Relaxed structures: F-43m ZnTe(110) on P63/mmc BN(0001)

3 cells of ZnTe(110) on 14 of BN(0001), with [1-10] along [1-100]; the film is strained by +0.7% and −4.0% in the plane and +1.8% along its normal. The learned potential PET-MAD placed the film on the substrate, for up to three pairs of terminations. DFT then relaxed up to 6 Å on each side of the interface, with the rest of the substrate held and the rest of the film rigid, and the same atoms of each slab alone.

The interface (84 B, 84 N, 27 Te and 27 Zn atoms), relaxed in r2SCAN+rVV10:
222
Lattice="0 4.3341 0 -17.516 0 0 0 0 51.2" pbc="T T F"
N -16.248 0.723 6.584
N -13.746 0.723 6.584
N -11.244 0.723 6.584
N -8.742 0.723 6.584
N -6.239 0.723 6.584
N -3.737 0.723 6.584
N -1.235 0.723 6.584
B -17.499 1.445 6.584
B -14.997 1.445 6.584
B -12.495 1.445 6.584
B -9.992 1.445 6.584
B -7.49 1.445 6.584
B -4.988 1.445 6.584
B -2.486 1.445 6.584
N -17.5 2.89 6.584
N -14.997 2.89 6.584
N -12.495 2.89 6.584
N -9.993 2.89 6.584
N -7.49 2.89 6.584
N -4.988 2.89 6.584
N -2.486 2.89 6.584
B -16.248 3.612 6.584
B -13.746 3.612 6.584
B -11.244 3.612 6.584
B -8.741 3.612 6.584
B -6.239 3.612 6.584
B -3.737 3.612 6.584
B -1.234 3.612 6.584
B -16.274 0.713 9.907
B -13.772 0.713 9.907
B -11.27 0.713 9.907
B -8.768 0.713 9.907
B -6.265 0.713 9.907
B -3.763 0.713 9.907
B -1.261 0.713 9.907
N -15.023 1.436 9.907
N -12.521 1.436 9.907
N -10.019 1.436 9.907
N -7.517 1.436 9.907
N -5.014 1.436 9.907
N -2.512 1.436 9.907
N -0.01 1.436 9.907
B -15.023 2.88 9.907
B -12.521 2.88 9.907
B -10.019 2.88 9.907
B -7.516 2.88 9.907
B -5.014 2.88 9.907
B -2.512 2.88 9.907
B -0.01 2.88 9.907
N -16.275 3.603 9.907
N -13.772 3.603 9.907
N -11.27 3.603 9.907
N -8.768 3.603 9.907
N -6.266 3.603 9.907
N -3.763 3.603 9.907
N -1.261 3.603 9.907
N -16.265 0.722 13.276
N -13.763 0.722 13.276
N -11.26 0.722 13.276
N -8.758 0.722 13.276
N -6.256 0.722 13.276
N -3.753 0.722 13.276
N -1.251 0.722 13.276
B -15.014 1.445 13.276
B -12.511 1.445 13.276
B -10.009 1.445 13.276
B -7.507 1.445 13.276
B -5.005 1.445 13.276
B -2.502 1.445 13.276
B 0 1.445 13.276
N -15.014 2.889 13.276
N -12.511 2.889 13.276
N -10.009 2.889 13.276
N -7.507 2.889 13.276
N -5.005 2.889 13.276
N -2.502 2.889 13.276
N 0 2.889 13.276
B -16.265 3.612 13.276
B -13.763 3.612 13.276
B -11.26 3.612 13.276
B -8.758 3.612 13.276
B -6.256 3.612 13.276
B -3.753 3.612 13.276
B -1.251 3.612 13.276
B -16.265 0.722 16.511
B -13.763 0.722 16.511
B -11.26 0.722 16.511
B -8.758 0.722 16.511
B -6.256 0.722 16.511
B -3.753 0.722 16.511
B -1.251 0.722 16.511
N -15.014 1.445 16.511
N -12.511 1.445 16.511
N -10.009 1.445 16.511
N -7.507 1.445 16.511
N -5.005 1.445 16.511
N -2.502 1.445 16.511
N 0 1.445 16.511
B -15.014 2.889 16.511
B -12.511 2.889 16.511
B -10.009 2.889 16.511
B -7.507 2.889 16.511
B -5.005 2.889 16.511
B -2.502 2.889 16.511
B 0 2.889 16.511
N -16.265 3.612 16.511
N -13.763 3.612 16.511
N -11.26 3.612 16.511
N -8.758 3.612 16.511
N -6.256 3.612 16.511
N -3.753 3.612 16.511
N -1.251 3.612 16.511
N -16.252 0.728 19.861
N -13.749 0.729 19.859
N -11.246 0.729 19.855
N -8.745 0.727 19.855
N -6.243 0.725 19.857
N -3.74 0.725 19.86
N -1.239 0.727 19.864
B -17.504 1.449 19.863
B -7.493 1.449 19.856
B -4.992 1.447 19.859
B -2.49 1.449 19.862
B -15.001 1.451 19.86
B -12.498 1.451 19.856
B -9.995 1.45 19.854
N -17.503 2.894 19.863
N -15 2.895 19.86
N -12.499 2.896 19.857
N -9.996 2.895 19.853
N -7.494 2.893 19.856
N -4.991 2.893 19.858
N -2.488 2.893 19.863
B -16.252 3.617 19.861
B -13.75 3.619 19.858
B -11.247 3.618 19.854
B -8.745 3.616 19.854
B -6.243 3.615 19.857
B -3.74 3.615 19.861
B -1.238 3.617 19.863
N -9.998 1.455 23.141
B -16.254 0.734 23.187
B -13.752 0.734 23.19
B -11.249 0.733 23.17
B -8.749 0.731 23.166
B -6.245 0.733 23.181
B -3.745 0.734 23.177
B -1.241 0.732 23.204
N -17.506 1.454 23.201
N -15.003 1.457 23.175
N -12.5 1.455 23.195
N -7.498 1.453 23.189
N -4.995 1.456 23.161
N -2.492 1.455 23.195
B -17.506 2.899 23.203
B -15.006 2.901 23.186
B -12.502 2.9 23.191
B -10 2.9 23.159
B -7.497 2.898 23.186
B -4.995 2.9 23.174
B -2.494 2.9 23.195
N -16.257 3.624 23.188
N -13.754 3.622 23.202
N -11.251 3.623 23.175
N -8.748 3.621 23.174
N -6.248 3.622 23.19
N -3.744 3.624 23.174
N -1.242 3.622 23.215
Te -15.723 2.212 26.687
Te -4.038 2.237 26.684
Te -9.88 2.257 26.677
Zn -14.526 0.047 27.397
Zn -8.684 0.089 27.387
Zn -2.844 0.069 27.396
Zn -16.964 2.231 28.993
Zn -11.119 2.245 28.987
Zn -5.285 2.245 28.984
Te -12.616 0.076 29.122
Te -6.777 0.079 29.114
Te -0.943 0.063 29.127
Te -3.893 2.236 31.247
Zn -14.087 0.074 31.3
Zn -8.245 0.082 31.297
Zn -2.416 0.068 31.304
Te -15.564 2.241 31.251
Te -9.724 2.251 31.25
Te -12.623 0.072 33.465
Te -6.784 0.072 33.465
Te -0.946 0.072 33.465
Zn -16.991 2.238 33.466
Zn -11.152 2.238 33.466
Zn -5.313 2.238 33.466
Zn -14.072 0.071 35.657
Zn -8.233 0.071 35.657
Zn -2.394 0.071 35.657
Te -15.542 2.239 35.656
Te -9.704 2.239 35.656
Te -3.865 2.239 35.656
Te -12.623 0.072 37.847
Te -6.784 0.072 37.847
Te -0.946 0.072 37.847
Zn -16.991 2.238 37.847
Zn -11.152 2.238 37.847
Zn -5.313 2.238 37.847
Zn -14.083 0.075 40.004
Zn -8.245 0.075 40.004
Zn -2.406 0.075 40.004
Te -15.561 2.244 40.056
Te -9.723 2.244 40.056
Te -3.884 2.244 40.056
Te -12.617 0.082 42.183
Te -6.778 0.082 42.183
Te -0.939 0.082 42.183
Zn -16.965 2.249 42.312
Zn -11.126 2.249 42.312
Zn -5.287 2.249 42.312
Zn -14.54 0.084 43.896
Zn -8.701 0.084 43.896
Zn -2.863 0.084 43.896
Te -15.728 2.251 44.628
Te -9.889 2.251 44.628
Te -4.05 2.251 44.628

The strained slab of F-43m ZnTe(110) alone (27 Te and 27 Zn atoms), relaxed in r2SCAN+rVV10:
54
Lattice="0 4.3341 0 -17.516 0 0 0 0 32" pbc="T T F"
Te -15.725 2.247 7.029
Te -9.885 2.246 7.027
Te -4.048 2.245 7.028
Zn -14.54 0.079 7.761
Zn -8.7 0.079 7.761
Zn -2.863 0.078 7.762
Zn -16.962 2.244 9.346
Zn -11.122 2.244 9.345
Zn -5.285 2.244 9.345
Te -12.614 0.077 9.475
Te -6.777 0.077 9.475
Te -0.938 0.077 9.475
Te -15.556 2.239 11.601
Te -9.717 2.239 11.6
Te -3.879 2.239 11.6
Zn -14.08 0.071 11.654
Zn -8.241 0.071 11.654
Zn -2.403 0.071 11.654
Te -12.615 0.067 13.811
Te -6.776 0.067 13.811
Te -0.938 0.067 13.811
Zn -16.983 2.233 13.811
Zn -11.144 2.233 13.811
Zn -5.306 2.233 13.811
Zn -14.064 0.066 16.002
Zn -8.225 0.066 16.002
Zn -2.386 0.066 16.002
Te -15.534 2.234 16.002
Te -9.696 2.234 16.002
Te -3.857 2.234 16.002
Te -12.615 0.067 18.192
Te -6.776 0.067 18.192
Te -0.938 0.067 18.192
Zn -16.983 2.233 18.193
Zn -11.144 2.233 18.193
Zn -5.306 2.233 18.193
Zn -14.075 0.071 20.349
Zn -8.237 0.071 20.349
Zn -2.398 0.071 20.349
Te -15.553 2.239 20.401
Te -9.715 2.239 20.401
Te -3.876 2.239 20.401
Te -12.609 0.077 22.529
Te -6.77 0.077 22.529
Te -0.931 0.077 22.529
Zn -16.957 2.244 22.657
Zn -11.118 2.244 22.657
Zn -5.28 2.244 22.657
Zn -14.532 0.079 24.242
Zn -8.693 0.079 24.242
Zn -2.855 0.079 24.242
Te -15.72 2.246 24.973
Te -9.881 2.246 24.973
Te -4.042 2.246 24.973
